Relaxed structures from a DFT study of these cases:
- W on In's site with added H near the interface of amorphous Al2O3 on bixbyite In2O3(001)
- W on In's site near the interface of amorphous Al2O3 on bixbyite In2O3(001)

They can include metastable forms and reference structures, such as a clean host or a free molecule. Learned potentials proposed many of the starting structures, and made any amorphous part.

A periodic cell (Al44HIn47O138W, charge +3, net moment 1 μB), relaxed in r2SCAN:
231
Lattice="10.1571 0 0 0 10.1571 0 0 0 26.5713" pbc="T T T"
O 6.501 4.035 0.129
O 1.985 4.548 0.298
O 3.885 9.49 0.35
In 2.692 7.787 0.931
In 0.221 9.844 1.045
In 7.888 2.707 1.103
In 0.085 4.984 1.059
In 7.598 7.766 1.117
In 5.303 0.59 1.231
In 2.711 2.794 1.222
In 5.345 5.437 1.239
O 9.324 1.249 2.101
O 1.191 6.443 2.149
O 6.312 9.109 2.128
O 4.204 4.049 2.244
O 4.002 6.802 2.33
O 1.715 9.178 2.414
O 3.667 1.349 2.549
O 8.751 4.143 2.49
O 6.79 6.351 2.52
O 9.066 8.666 2.467
O 6.51 1.755 2.629
O 1.39 3.623 2.695
In 7.826 0.131 3.292
In 2.649 5.255 3.286
In 0.47 7.773 3.625
In 5.51 7.772 3.629
In 4.911 2.683 3.744
In 9.973 2.684 3.657
In 2.65 0.173 3.964
In 7.788 5.235 4.035
O 4.003 8.742 4.745
O 6.426 3.696 4.83
O 9.106 6.815 4.822
O 8.727 1.277 4.874
O 1.33 1.721 4.862
O 3.633 4.153 4.931
O 1.726 6.348 4.893
O 6.787 9.212 4.852
O 6.312 6.455 5.236
O 1.238 9.119 5.209
O 4.078 1.357 5.294
O 9.201 4.034 5.288
In 0.127 0.5 6.184
In 2.667 2.721 6.215
In 7.746 2.692 6.191
In 5.2 4.919 6.199
In 0.153 5.59 6.197
In 2.672 7.795 6.166
In 7.741 7.794 6.168
In 5.22 9.973 6.162
O 6.306 1.363 7.193
O 4.099 6.46 7.195
O 9.164 9.145 7.178
O 1.239 4.067 7.317
O 3.642 9.213 7.535
O 1.675 1.297 7.616
O 6.759 4.121 7.561
O 8.731 6.39 7.597
O 1.336 6.842 7.638
O 6.412 8.749 7.622
O 9.051 1.732 7.668
O 3.966 3.688 7.717
In 7.72 0.152 8.383
In 2.674 5.303 8.39
In 0.424 2.68 8.723
In 5.528 2.697 8.727
In 4.871 7.804 8.715
In 9.95 7.818 8.687
In 7.701 5.274 9.043
In 2.693 0.179 9.061
O 9.143 3.716 9.947
O 6.419 6.846 9.873
O 1.333 8.773 9.858
O 8.71 9.151 9.948
O 6.764 1.271 9.951
O 3.974 1.759 9.954
O 3.625 6.371 9.959
O 1.499 4.389 10.158
O 6.334 4.08 10.297
O 4.088 9.166 10.299
O 1.182 1.448 10.418
O 9.233 6.331 10.403
In 7.7 2.748 11.212
In 5.18 0.534 11.325
W 0.109 4.954 11.291
In 5.213 5.613 11.284
In 2.708 7.831 11.265
In 7.667 7.84 11.33
In 0.14 9.881 11.277
In 2.694 2.662 11.41
H 10.11 2.034 11.637
O 9.418 1.659 12.228
O 4.11 4.033 12.203
O 1.128 6.348 12.232
O 6.203 9.129 12.287
O 8.902 4.397 12.488
O 6.767 6.368 12.618
O 1.674 9.127 12.647
O 6.515 1.825 12.657
O 1.28 3.708 12.691
O 3.976 6.859 12.682
O 9.04 8.912 12.696
O 3.637 1.3 12.862
In 2.69 5.305 13.437
In 7.506 0.086 13.572
In 4.916 2.743 13.904
In 0.411 7.734 13.874
In 5.434 7.695 14.004
In 10.087 2.796 14.067
In 7.823 5.374 14.178
In 2.547 0.042 14.308
O 3.755 4.251 14.836
O 8.857 7.046 14.837
O 1.858 6.478 15.026
O 6.877 8.906 14.984
O 4.12 9.015 15.016
O 5.832 1.189 15.149
O 8.681 1.171 15.102
O 1.082 1.438 15.098
O 6.699 3.572 15.065
O 9.295 4.236 15.289
O 6.048 6.095 15.273
O 1.061 9.017 15.423
Al 7.247 2.01 15.777
Al 7.992 8.078 16.009
Al 4.794 0.101 16.094
Al 10.139 0.176 16.121
O 3.375 1.179 16.214
O 1.546 3.848 16.339
Al 6.077 4.721 16.327
Al 3.119 4.71 16.415
Al 1.93 2.062 16.749
Al 0.006 4.768 16.742
Al 1.652 7.248 16.655
O 9.119 9.088 16.942
O 4.678 3.991 17.133
O 0.075 6.492 17.174
O 7.518 4.83 17.406
O 7.083 7.537 17.382
O 0.643 1.072 17.545
O 7.3 2.034 17.521
O 2.845 6.068 17.521
O 5.594 9.858 17.575
O 1.471 8.46 17.988
O 9.773 3.887 18.301
O 2.473 2.823 18.406
Al 7.629 6.273 18.449
Al 9.872 8.136 18.391
Al 8.016 3.385 18.473
Al 4.209 3.153 18.62
Al 5.869 8.249 18.597
Al 6.517 0.778 18.716
O 4.137 7.929 18.907
Al 0.772 0.696 19.303
Al 2.622 8.704 19.319
O 5.017 1.755 19.37
Al 1.106 3.588 19.359
Al 3.325 6.186 19.391
O 6.233 6.577 19.416
O 8.938 6.938 19.467
O 6.83 9.387 19.605
O 9.757 9.53 19.612
O 2.483 0.259 19.727
O 6.917 3.906 19.714
O 4.287 4.556 19.653
O 7.736 1.467 19.973
O 0.336 2.194 20.178
O 1.873 4.926 20.177
O 2.118 7.334 20.283
Al 5.965 5.327 20.63
Al 8.25 9.829 20.67
Al 3.97 0.99 20.793
Al 6.532 2.564 20.931
O 4.308 6.259 21.212
Al 8.6 6.785 21.285
Al 3.745 4.238 21.443
O 3.135 2.478 21.49
Al 9.327 2.278 21.605
Al 1.683 6.175 21.636
O 5.585 1.218 21.73
O 7.342 5.672 21.745
O 5.485 3.939 21.795
O 7.922 8.374 21.803
O 3.764 9.5 21.763
O 9.194 0.543 22.006
O 10.083 6.117 22.015
O 7.807 2.953 22.095
Al 4.018 7.718 22.2
O 0.195 3.402 22.519
O 2.512 4.682 22.648
Al 1.873 2.866 22.827
O 1.516 0.984 22.935
O 2.423 7.361 22.854
Al 6.981 4.231 23.101
Al 2.954 10.154 23.2
Al 0.03 0.081 23.4
Al 9.993 4.963 23.421
Al 6.969 8.299 23.352
Al 5.759 1.186 23.483
O 5.245 7.74 23.491
O 0.134 8.577 23.951
O 6.928 10.025 23.982
O 4.128 0.935 24.112
O 6.201 2.732 24.162
O 8.467 4.668 24.181
O 6.151 5.389 24.174
O 7.976 7.375 24.439
Al 1.779 7.713 24.534
O 1.699 3.175 24.61
O 0.888 5.887 24.574
O 2.516 9.361 24.657
O 9.517 1.071 24.773
Al 4.861 6.373 24.887
Al 2.357 4.897 25.186
O 4.136 4.602 25.318
Al 7.517 5.796 25.265
Al 7.952 0.367 25.372
O 3.16 6.824 25.449
Al 9.473 7.781 25.393
Al 0.494 2.268 25.565
Al 5.297 3.283 25.569
Al 3.248 0.487 25.744
O 6.045 6.748 26.292
O 0.898 8.086 26.331
O 8.634 9.159 26.306
O 4.243 2.022 26.431
O 1.612 1.185 26.527
O 6.97 1.18 26.523
O 8.812 6.347 26.548
O 9.619 3.235 26.566

A periodic cell (Al44HIn47O138W, charge +2), relaxed in r2SCAN:
231
Lattice="10.1571 0 0 0 10.1571 0 0 0 26.5713" pbc="T T T"
O 6.517 4.056 0.094
O 1.982 4.551 0.262
O 3.892 9.486 0.327
In 2.694 7.784 0.919
In 0.094 4.987 1.039
In 0.224 9.837 1.027
In 7.89 2.712 1.083
In 7.604 7.765 1.105
In 5.305 0.589 1.212
In 2.716 2.805 1.195
In 5.351 5.442 1.227
O 9.328 1.249 2.064
O 1.2 6.45 2.126
O 6.32 9.112 2.1
O 4.21 4.049 2.212
O 4.011 6.803 2.312
O 9.077 8.662 2.448
O 1.725 9.178 2.383
O 3.674 1.355 2.513
O 8.758 4.148 2.464
O 6.802 6.35 2.501
O 6.517 1.758 2.598
O 1.392 3.639 2.656
In 7.836 0.133 3.265
In 2.657 5.259 3.267
In 9.987 2.692 3.626
In 0.483 7.774 3.612
In 5.528 7.774 3.612
In 4.92 2.687 3.716
In 2.664 0.18 3.933
In 7.81 5.242 4.02
O 4.018 8.754 4.7
O 8.746 1.284 4.828
O 1.352 1.737 4.812
O 6.442 3.704 4.783
O 9.127 6.815 4.82
O 6.806 9.212 4.817
O 3.642 4.157 4.894
O 1.738 6.349 4.871
O 6.339 6.459 5.214
O 1.257 9.126 5.168
O 4.096 1.366 5.255
O 9.229 4.04 5.264
In 0.149 0.514 6.138
In 7.76 2.689 6.143
In 2.699 7.806 6.13
In 5.24 9.984 6.128
In 2.686 2.728 6.193
In 5.21 4.923 6.162
In 0.178 5.592 6.201
In 7.766 7.8 6.151
O 9.187 9.162 7.127
O 6.332 1.363 7.152
O 4.127 6.47 7.154
O 1.261 4.083 7.345
O 1.689 1.298 7.544
O 6.777 4.117 7.497
O 3.67 9.22 7.485
O 9.059 1.75 7.627
O 8.789 6.404 7.641
O 1.378 6.867 7.612
O 6.447 8.757 7.58
O 3.993 3.702 7.683
In 7.745 0.161 8.36
In 2.714 5.326 8.377
In 10.023 7.899 8.643
In 0.431 2.657 8.693
In 5.569 2.697 8.689
In 4.918 7.811 8.664
In 2.717 0.199 9.002
In 7.695 5.241 8.978
O 6.493 6.831 9.826
O 6.817 1.28 9.929
O 4.029 1.755 9.879
O 3.672 6.402 9.938
O 1.362 8.832 9.868
O 8.739 9.156 9.914
O 9.211 3.764 9.968
O 4.176 9.198 10.225
O 1.23 1.473 10.343
O 6.39 4.06 10.277
O 1.515 4.544 10.258
O 9.447 6.42 10.503
In 7.755 2.699 11.246
In 5.267 5.612 11.239
In 2.803 7.94 11.205
In 5.221 0.558 11.297
In 2.793 2.646 11.324
W 0.067 5.002 11.293
In 7.647 7.891 11.293
In 0.117 9.994 11.29
H 0.516 2.534 11.941
O 4.035 4.112 12.165
O 6.241 9.173 12.283
O 9.149 1.44 12.407
O 0.986 3.243 12.44
O 8.828 4.384 12.432
O 6.403 1.875 12.642
O 0.991 6.011 12.603
O 6.783 6.394 12.596
O 4.035 6.965 12.643
O 9.068 8.802 12.644
O 1.656 9.041 12.664
O 3.6 1.274 12.829
In 7.628 0.16 13.479
In 2.9 5.433 13.473
In 4.885 2.687 13.922
In 0.322 7.746 13.858
In 5.512 7.778 13.982
In 9.906 2.616 14.141
In 7.802 5.352 14.159
In 2.549 0.005 14.293
O 3.635 4.086 14.809
O 8.851 6.996 14.9
O 6.983 8.965 14.924
O 4.139 9.014 15.035
O 1.064 1.349 15.122
O 6.706 3.551 15.103
O 5.788 1.186 15.193
O 5.982 6.071 15.213
O 8.659 1.135 15.252
O 9.322 4.24 15.252
O 2.207 6.3 15.277
O 1.093 8.883 15.464
Al 7.194 1.975 15.833
Al 7.992 8.095 16.015
Al 4.754 0.109 16.131
Al 0.014 0.121 16.177
O 3.339 1.155 16.266
Al 6.046 4.727 16.313
Al 3.016 4.862 16.329
O 1.52 3.834 16.399
Al 10.153 4.76 16.741
Al 1.69 7.257 16.73
Al 1.922 2.074 16.781
O 9.13 9.054 16.983
O 4.614 4.068 17.102
O 0.103 6.484 17.18
O 7.495 4.848 17.398
O 7.032 7.546 17.357
O 0.639 1.062 17.577
O 7.256 2.051 17.571
O 5.58 9.864 17.596
O 2.812 6.056 17.673
O 1.465 8.482 18.041
O 9.749 3.904 18.32
Al 7.598 6.292 18.433
Al 9.876 8.127 18.425
O 2.451 2.801 18.457
Al 7.995 3.418 18.469
Al 4.179 3.193 18.583
Al 5.846 8.262 18.608
Al 6.49 0.789 18.745
O 4.126 7.964 18.967
Al 0.758 0.702 19.329
O 4.994 1.788 19.369
Al 1.095 3.594 19.375
Al 3.326 6.191 19.432
O 6.213 6.583 19.415
Al 2.606 8.71 19.382
O 8.912 6.935 19.462
O 6.819 9.386 19.613
O 9.748 9.527 19.643
O 6.908 3.915 19.724
O 4.287 4.557 19.668
O 2.462 0.269 19.767
O 7.712 1.454 20.009
O 0.309 2.202 20.192
O 1.878 4.888 20.261
O 2.091 7.323 20.315
Al 5.942 5.321 20.623
Al 8.232 9.834 20.682
Al 3.946 1.011 20.786
Al 6.508 2.571 20.932
O 4.291 6.261 21.221
Al 8.578 6.782 21.283
Al 3.713 4.237 21.447
O 3.116 2.481 21.511
Al 9.303 2.28 21.612
O 5.56 1.22 21.727
O 7.317 5.676 21.743
Al 1.666 6.168 21.668
O 5.464 3.941 21.801
O 7.909 8.371 21.806
O 3.75 9.494 21.761
O 9.173 0.546 22.021
O 10.059 6.111 22.017
O 7.787 2.961 22.096
Al 4.004 7.721 22.205
O 0.179 3.398 22.534
O 2.518 4.682 22.708
Al 1.858 2.858 22.834
O 1.501 0.975 22.925
O 2.413 7.361 22.867
Al 6.955 4.236 23.094
Al 2.94 10.151 23.194
Al 0.021 0.074 23.398
Al 9.963 4.958 23.424
Al 6.957 8.293 23.352
Al 5.746 1.183 23.478
O 5.233 7.746 23.491
O 0.12 8.569 23.939
O 6.917 10.023 23.975
O 4.118 0.926 24.104
O 6.185 2.731 24.151
O 8.44 4.66 24.18
O 6.131 5.394 24.164
O 7.963 7.362 24.431
Al 1.766 7.717 24.541
O 1.702 3.149 24.612
O 0.867 5.88 24.567
O 2.496 9.367 24.654
O 9.514 1.063 24.773
Al 4.848 6.377 24.883
Al 2.353 4.885 25.143
O 4.133 4.605 25.318
Al 7.494 5.782 25.27
Al 7.946 0.362 25.362
O 3.152 6.827 25.438
Al 9.461 7.767 25.378
Al 0.491 2.257 25.564
Al 5.295 3.289 25.558
Al 3.244 0.488 25.735
O 6.037 6.754 26.28
O 0.889 8.075 26.312
O 8.627 9.152 26.289
O 4.246 2.025 26.411
O 1.613 1.18 26.52
O 6.966 1.189 26.5
O 9.617 3.24 26.544
O 8.805 6.342 26.537

A periodic cell (Al44HIn47O138W, charge +2, net moment 2 μB), relaxed in r2SCAN:
231
Lattice="10.1571 0 0 0 10.1571 0 0 0 26.5713" pbc="T T T"
O 6.5 4.035 0.121
O 1.976 4.539 0.288
O 3.884 9.485 0.346
In 2.687 7.782 0.932
In 0.219 9.842 1.041
In 7.887 2.703 1.103
In 0.082 4.979 1.061
In 7.599 7.762 1.113
In 5.3 0.585 1.231
In 2.708 2.79 1.221
In 5.345 5.434 1.237
O 9.327 1.249 2.093
O 1.193 6.44 2.142
O 6.314 9.105 2.118
O 4.201 4.043 2.233
O 4.003 6.795 2.321
O 1.715 9.178 2.406
O 3.663 1.345 2.543
O 8.752 4.14 2.484
O 6.794 6.345 2.51
O 9.07 8.664 2.454
O 6.507 1.751 2.621
O 1.388 3.618 2.694
In 7.831 0.128 3.288
In 2.651 5.249 3.288
In 0.473 7.774 3.621
In 5.518 7.764 3.627
In 4.908 2.681 3.741
In 9.975 2.684 3.669
In 2.651 0.17 3.968
In 7.791 5.233 4.035
O 4.007 8.74 4.721
O 6.428 3.692 4.813
O 9.107 6.819 4.807
O 6.8 9.2 4.837
O 8.731 1.274 4.862
O 1.334 1.72 4.884
O 3.64 4.149 4.923
O 1.724 6.349 4.881
O 6.318 6.449 5.228
O 1.243 9.12 5.205
O 4.08 1.351 5.287
O 9.201 4.036 5.284
In 5.243 9.969 6.144
In 0.126 0.494 6.195
In 2.683 2.718 6.224
In 7.735 2.686 6.184
In 5.21 4.912 6.203
In 0.148 5.609 6.198
In 2.684 7.781 6.15
In 7.751 7.787 6.176
O 6.302 1.358 7.189
O 4.105 6.449 7.184
O 9.168 9.145 7.183
O 1.26 4.093 7.272
O 3.675 9.188 7.486
O 9.044 1.734 7.645
O 6.761 4.114 7.552
O 8.746 6.389 7.596
O 1.35 6.865 7.649
O 6.423 8.741 7.609
O 1.664 1.315 7.683
O 3.97 3.682 7.721
In 7.714 0.148 8.398
In 2.682 5.31 8.402
In 5.525 2.693 8.748
In 0.388 2.757 8.655
In 4.902 7.776 8.709
In 9.965 7.836 8.709
In 2.764 0.126 8.996
In 7.717 5.249 9.046
O 6.73 1.259 9.947
O 9.141 3.714 9.941
O 6.439 6.818 9.861
O 1.337 8.887 9.88
O 3.894 1.735 9.958
O 3.633 6.381 9.963
O 8.705 9.148 9.957
O 1.5 4.394 10.138
O 6.349 4.051 10.307
O 4.126 9.149 10.275
O 9.263 6.332 10.389
O 0.966 1.625 10.551
H 0.31 2.05 11.148
In 7.724 2.69 11.243
W 0.116 4.952 11.298
In 5.234 5.608 11.288
In 7.674 7.806 11.325
In 2.716 7.855 11.271
In 5.164 0.527 11.353
In 2.733 2.709 11.437
In 0.079 9.875 11.36
O 4.127 4.062 12.223
O 1.148 6.334 12.238
O 6.25 9.14 12.276
O 9.188 1.451 12.368
O 8.905 4.381 12.469
O 6.778 6.349 12.624
O 6.417 1.841 12.653
O 1.278 3.699 12.684
O 3.995 6.888 12.685
O 9.062 8.748 12.706
O 1.67 9.122 12.671
O 3.6 1.306 12.876
In 2.712 5.32 13.432
In 7.632 0.139 13.485
In 4.913 2.74 13.923
In 0.413 7.693 13.898
In 10.027 2.706 13.977
In 5.478 7.743 13.985
In 7.836 5.36 14.186
In 2.538 0.038 14.325
O 3.769 4.268 14.841
O 8.867 7.009 14.902
O 6.942 8.965 14.928
O 4.133 9.024 15.03
O 1.071 1.434 15.104
O 6.72 3.574 15.086
O 1.881 6.451 15.06
O 8.68 1.145 15.197
O 5.802 1.224 15.199
O 9.337 4.206 15.247
O 6.048 6.115 15.265
O 1.059 8.992 15.452
Al 7.24 1.996 15.805
Al 7.985 8.103 15.997
Al 4.778 0.119 16.111
Al 10.122 0.181 16.134
O 3.351 1.172 16.25
Al 6.062 4.734 16.308
O 1.569 3.861 16.372
Al 3.113 4.756 16.401
Al 1.913 2.073 16.747
Al 0.019 4.77 16.706
Al 1.653 7.275 16.662
O 9.119 9.079 16.966
O 4.668 4.012 17.136
O 0.098 6.487 17.195
O 7.506 4.854 17.396
O 7.056 7.565 17.366
O 2.861 6.098 17.536
O 0.633 1.078 17.556
O 7.293 2.046 17.554
O 5.585 9.871 17.59
O 1.471 8.475 18.01
O 9.768 3.899 18.283
O 2.464 2.808 18.43
Al 8.011 3.427 18.447
Al 7.619 6.301 18.424
Al 9.875 8.138 18.396
Al 4.197 3.156 18.61
Al 5.858 8.262 18.594
Al 6.519 0.784 18.729
O 4.135 7.948 18.936
Al 0.766 0.703 19.305
Al 1.095 3.594 19.345
Al 2.615 8.712 19.339
O 5.017 1.769 19.383
Al 3.328 6.196 19.388
O 6.225 6.576 19.404
O 8.922 6.946 19.463
O 6.827 9.383 19.609
O 9.759 9.53 19.628
O 2.475 0.267 19.747
O 6.923 3.901 19.717
O 4.283 4.557 19.652
O 7.728 1.444 20.013
O 0.321 2.203 20.176
O 1.866 4.922 20.183
O 2.114 7.333 20.292
Al 5.96 5.319 20.614
Al 8.245 9.829 20.675
Al 3.959 0.997 20.792
Al 6.52 2.559 20.929
O 4.304 6.257 21.212
Al 8.588 6.784 21.276
Al 3.735 4.241 21.437
O 3.127 2.481 21.498
Al 9.306 2.274 21.593
Al 1.673 6.17 21.634
O 5.569 1.218 21.737
O 7.331 5.672 21.74
O 5.477 3.939 21.791
O 7.916 8.371 21.807
O 3.757 9.496 21.766
O 9.191 0.541 22.015
O 10.072 6.114 22.01
O 7.792 2.952 22.1
Al 4.009 7.715 22.196
O 0.18 3.395 22.519
O 2.503 4.683 22.65
Al 1.861 2.865 22.821
O 1.514 0.981 22.937
O 2.416 7.356 22.855
Al 6.967 4.233 23.094
Al 2.951 10.151 23.201
Al 0.028 0.079 23.401
Al 9.981 4.958 23.415
Al 6.961 8.296 23.351
Al 5.753 1.185 23.485
O 5.237 7.74 23.49
O 0.128 8.574 23.948
O 6.922 10.023 23.982
O 4.125 0.927 24.117
O 6.19 2.732 24.162
O 8.455 4.667 24.176
O 6.141 5.389 24.169
O 7.968 7.371 24.437
Al 1.772 7.71 24.533
O 1.694 3.17 24.604
O 0.878 5.882 24.569
O 2.509 9.357 24.657
O 9.515 1.066 24.776
Al 4.852 6.371 24.884
Al 2.349 4.892 25.178
O 4.129 4.598 25.315
Al 7.507 5.792 25.263
Al 7.948 0.363 25.37
O 3.152 6.818 25.445
Al 9.467 7.775 25.388
Al 0.491 2.266 25.563
Al 5.291 3.28 25.569
Al 3.245 0.483 25.744
O 6.038 6.745 26.286
O 0.893 8.08 26.325
O 8.63 9.155 26.299
O 4.241 2.019 26.43
O 1.611 1.183 26.522
O 6.966 1.179 26.518
O 8.807 6.343 26.543
O 9.613 3.234 26.558

A periodic cell (Al44HIn47O138W, charge +4), relaxed in r2SCAN:
231
Lattice="10.1571 0 0 0 10.1571 0 0 0 26.5713" pbc="T T T"
O 9.626 3.236 -0.001
O 6.507 4.039 0.129
O 1.991 4.564 0.307
O 3.887 9.495 0.351
In 2.695 7.792 0.924
In 0.084 4.994 1.049
In 0.223 9.847 1.04
In 7.891 2.711 1.099
In 7.597 7.77 1.11
In 5.306 0.594 1.225
In 2.712 2.798 1.213
In 5.343 5.438 1.231
O 9.326 1.251 2.104
O 6.313 9.114 2.126
O 4.205 4.055 2.244
O 1.183 6.446 2.155
O 3.999 6.805 2.327
O 1.712 9.18 2.416
O 3.669 1.353 2.546
O 8.755 4.148 2.493
O 6.787 6.354 2.522
O 9.062 8.666 2.473
O 6.512 1.759 2.63
O 1.397 3.619 2.698
In 7.826 0.134 3.283
In 2.645 5.259 3.271
In 9.973 2.691 3.646
In 0.467 7.778 3.621
In 5.507 7.776 3.614
In 4.91 2.686 3.732
In 2.646 0.18 3.952
In 7.789 5.241 4.028
O 4.004 8.749 4.738
O 6.422 3.703 4.825
O 9.107 6.82 4.847
O 8.723 1.282 4.876
O 1.326 1.731 4.865
O 3.625 4.161 4.931
O 1.727 6.349 4.895
O 6.786 9.22 4.851
O 6.314 6.462 5.24
O 1.237 9.126 5.211
O 4.073 1.367 5.294
O 9.198 4.039 5.298
In 2.677 7.803 6.146
In 5.218 9.98 6.142
In 0.124 0.511 6.168
In 2.662 2.729 6.204
In 7.738 2.692 6.174
In 5.192 4.926 6.176
In 0.158 5.592 6.192
In 7.734 7.803 6.159
O 6.297 1.364 7.192
O 4.106 6.467 7.195
O 9.154 9.164 7.165
O 1.236 4.082 7.338
O 3.645 9.22 7.527
O 1.661 1.308 7.623
O 6.739 4.115 7.55
O 1.342 6.856 7.634
O 6.415 8.751 7.624
O 9.032 1.749 7.686
O 3.953 3.696 7.72
O 8.741 6.4 7.655
In 7.708 0.16 8.375
In 2.681 5.321 8.373
In 9.973 7.871 8.648
In 0.411 2.69 8.715
In 5.51 2.693 8.71
In 4.873 7.814 8.701
In 2.703 0.194 9.04
In 7.649 5.277 9.011
O 1.34 8.803 9.849
O 6.753 1.279 9.95
O 6.431 6.849 9.883
O 8.704 9.144 9.941
O 3.952 1.779 9.961
O 9.155 3.779 9.974
O 3.618 6.381 9.964
O 1.457 4.409 10.189
O 6.33 4.091 10.294
O 4.104 9.184 10.284
O 1.144 1.491 10.443
O 9.337 6.375 10.472
In 7.684 2.747 11.201
In 5.16 0.562 11.333
W 0.094 5.014 11.3
In 5.198 5.615 11.295
In 2.731 7.873 11.259
In 7.613 7.897 11.344
In 0.128 9.884 11.271
In 2.678 2.678 11.426
H 10.108 2.003 11.621
O 9.392 1.692 12.228
O 4.079 4.056 12.228
O 1.065 6.352 12.209
O 6.16 9.151 12.306
O 8.909 4.423 12.455
O 6.756 6.379 12.616
O 1.659 9.124 12.625
O 6.491 1.848 12.654
O 1.24 3.776 12.681
O 3.95 6.863 12.689
O 9.005 8.938 12.687
O 3.607 1.319 12.864
In 2.688 5.328 13.494
In 7.468 0.106 13.594
In 4.892 2.745 13.929
In 0.365 7.788 13.896
In 5.402 7.702 14.033
In 10.07 2.812 14.069
In 7.786 5.392 14.194
In 2.515 0.062 14.314
O 8.824 7.059 14.836
O 3.711 4.223 14.876
O 1.815 6.557 14.985
O 6.857 8.906 14.992
O 4.091 9.029 15.011
O 5.822 1.184 15.14
O 8.661 1.187 15.107
O 1.071 1.494 15.097
O 6.676 3.579 15.064
O 9.26 4.25 15.265
O 6.007 6.082 15.275
O 0.985 9.122 15.356
Al 7.224 2.022 15.781
Al 7.976 8.088 16.022
Al 4.774 0.104 16.099
Al 10.09 0.212 16.123
O 3.36 1.193 16.201
O 1.5 3.854 16.331
Al 6.083 4.721 16.354
Al 3.121 4.606 16.494
Al 1.905 2.063 16.741
Al 1.656 7.146 16.696
Al 10.103 4.737 16.755
O 9.103 9.095 16.95
O 4.707 3.95 17.155
O 0.057 6.458 17.169
O 7.537 4.813 17.413
O 7.073 7.516 17.38
O 0.629 1.078 17.549
O 7.274 2.03 17.515
O 2.851 6.014 17.523
O 5.584 9.849 17.57
O 1.471 8.427 17.95
O 9.758 3.858 18.316
O 2.481 2.859 18.373
Al 9.868 8.143 18.389
Al 8.007 3.337 18.516
Al 7.634 6.26 18.459
Al 5.868 8.239 18.6
Al 6.508 0.772 18.711
Al 4.223 3.138 18.651
O 4.133 7.911 18.887
Al 0.773 0.699 19.311
Al 2.619 8.695 19.292
O 5.01 1.729 19.373
Al 1.106 3.594 19.363
Al 3.332 6.179 19.416
O 6.236 6.574 19.421
O 8.942 6.942 19.465
O 6.837 9.391 19.599
O 9.766 9.529 19.609
O 2.485 0.252 19.704
O 6.892 3.91 19.717
O 4.284 4.548 19.669
O 7.743 1.497 19.938
O 0.355 2.196 20.189
O 1.868 4.934 20.175
O 2.114 7.339 20.273
Al 5.967 5.332 20.643
Al 8.257 9.827 20.669
Al 3.979 0.978 20.8
Al 6.54 2.569 20.942
O 4.309 6.268 21.207
Al 8.606 6.788 21.288
O 3.144 2.471 21.491
Al 3.756 4.228 21.46
Al 9.346 2.285 21.62
Al 1.683 6.179 21.635
O 5.602 1.216 21.73
O 7.349 5.674 21.747
O 5.493 3.942 21.81
O 7.926 8.377 21.801
O 3.765 9.505 21.763
O 9.194 0.547 21.998
O 10.087 6.12 22.017
O 7.821 2.96 22.09
Al 4.021 7.724 22.203
O 0.206 3.409 22.53
O 2.52 4.682 22.648
Al 1.882 2.869 22.837
O 2.425 7.364 22.85
O 1.514 0.988 22.934
Al 6.99 4.232 23.109
Al 2.953 0.002 23.201
Al 0.029 0.081 23.398
Al 9.998 4.97 23.427
Al 6.974 8.301 23.353
Al 5.763 1.185 23.487
O 5.25 7.742 23.49
O 0.137 8.579 23.95
O 6.932 10.025 23.984
O 4.129 0.941 24.108
O 6.21 2.732 24.163
O 8.473 4.669 24.186
O 6.155 5.39 24.177
O 7.981 7.377 24.439
Al 1.782 7.716 24.53
O 1.709 3.179 24.619
O 0.894 5.893 24.577
O 2.519 9.363 24.657
O 9.519 1.074 24.77
Al 4.867 6.379 24.886
Al 2.364 4.905 25.193
O 4.143 4.608 25.329
Al 7.521 5.799 25.266
Al 7.955 0.369 25.372
O 3.164 6.827 25.446
Al 9.477 7.784 25.392
Al 0.496 2.269 25.564
Al 5.304 3.285 25.568
Al 3.25 0.49 25.742
O 6.05 6.755 26.294
O 0.9 8.09 26.332
O 8.639 9.163 26.308
O 4.247 2.025 26.43
O 1.614 1.187 26.528
O 6.974 1.182 26.525
O 8.815 6.351 26.55
